Relaxed structures: GaAs/Al0.375Ga0.625As0.875P0.125 on GaAs(001)

Each layer is strained to the substrate's lattice, and an alloy is one quasirandom cell.

A superlattice of the two layers (Al9As46Ga39P2), relaxed in r2SCAN:
96
Lattice="7.9917 0 0 0 7.9917 0 0 0 33.7834" pbc="T T T"
Ga 3.996 0 0.72
Ga 7.991 0 0.719
Ga 3.996 3.996 0.72
Ga 7.991 3.996 0.72
As 1.997 0 2.132
As 5.994 0 2.13
As 1.998 3.996 2.132
As 5.994 3.996 2.131
Ga 1.998 1.998 3.54
Ga 5.994 1.998 3.54
Ga 1.998 5.994 3.54
Ga 5.994 5.994 3.54
As 0 1.998 4.951
As 3.996 1.998 4.951
As 0 5.994 4.952
As 3.996 5.994 4.952
Ga -0.001 0 6.363
Ga 3.996 0 6.363
Ga -0.001 3.996 6.363
Ga 3.996 3.996 6.363
As 1.998 0 7.775
As 5.994 0 7.776
As 1.998 3.996 7.775
As 5.994 3.996 7.776
Ga 1.998 1.998 9.187
Ga 5.994 1.998 9.188
Ga 1.998 5.994 9.187
Ga 5.994 5.994 9.188
As 0 1.998 10.6
As 3.995 1.998 10.6
As 0 5.994 10.6
As 3.995 5.994 10.6
Ga 0.001 0 12.013
Ga 3.995 0 12.011
Ga 0.001 3.996 12.012
Ga 3.995 3.996 12.012
As 1.999 0 13.424
As 5.993 0 13.422
As 1.998 3.996 13.423
As 5.994 3.996 13.42
Ga 1.999 1.999 14.835
Ga 5.993 1.999 14.831
Ga 1.999 5.992 14.836
Ga 5.993 5.992 14.832
As 3.999 1.996 16.25
As 7.989 1.997 16.25
As 3.999 5.996 16.25
As 7.989 5.995 16.251
Al 4 0.001 17.665
Al 7.988 0.001 17.661
Ga 4 3.996 17.66
Al 7.989 3.995 17.654
As 1.997 0 19.059
As 5.995 0 19.082
As 1.996 3.995 19.058
As 5.996 3.995 19.08
Ga 1.999 2 20.471
Ga 5.993 2 20.502
Ga 1.999 5.992 20.468
Ga 5.993 5.991 20.499
As 0.017 1.995 21.899
As 3.979 1.999 21.898
As 0.017 5.996 21.894
As 3.979 5.994 21.894
Ga 0.049 3.999 23.301
Ga 3.947 4 23.307
Al 0.05 7.988 23.31
Ga 3.947 7.989 23.306
P 1.999 0 24.674
As 5.993 0.002 24.667
P 1.997 3.997 24.672
As 5.995 3.993 24.668
Al 2 2 25.996
Ga 2 5.991 25.998
Al 5.992 1.998 26.074
Ga 5.992 5.992 26.067
As 0.02 1.997 27.444
As 3.976 1.997 27.446
As 0.018 5.995 27.449
As 3.979 5.997 27.45
Al 0.008 0.002 28.859
Al 3.988 0.004 28.863
Al 0.008 3.994 28.852
Ga 3.988 3.997 28.86
As 1.997 -0.001 30.275
As 1.995 3.997 30.275
As 5.996 3.997 30.261
As 5.994 7.991 30.261
Ga 1.999 1.999 31.683
Ga 5.992 1.998 31.68
Ga 1.999 5.993 31.683
Ga 5.992 5.993 31.681
As 3.996 1.998 33.095
As 7.991 1.999 33.094
As -0.001 5.993 33.094
As 3.996 5.994 33.095
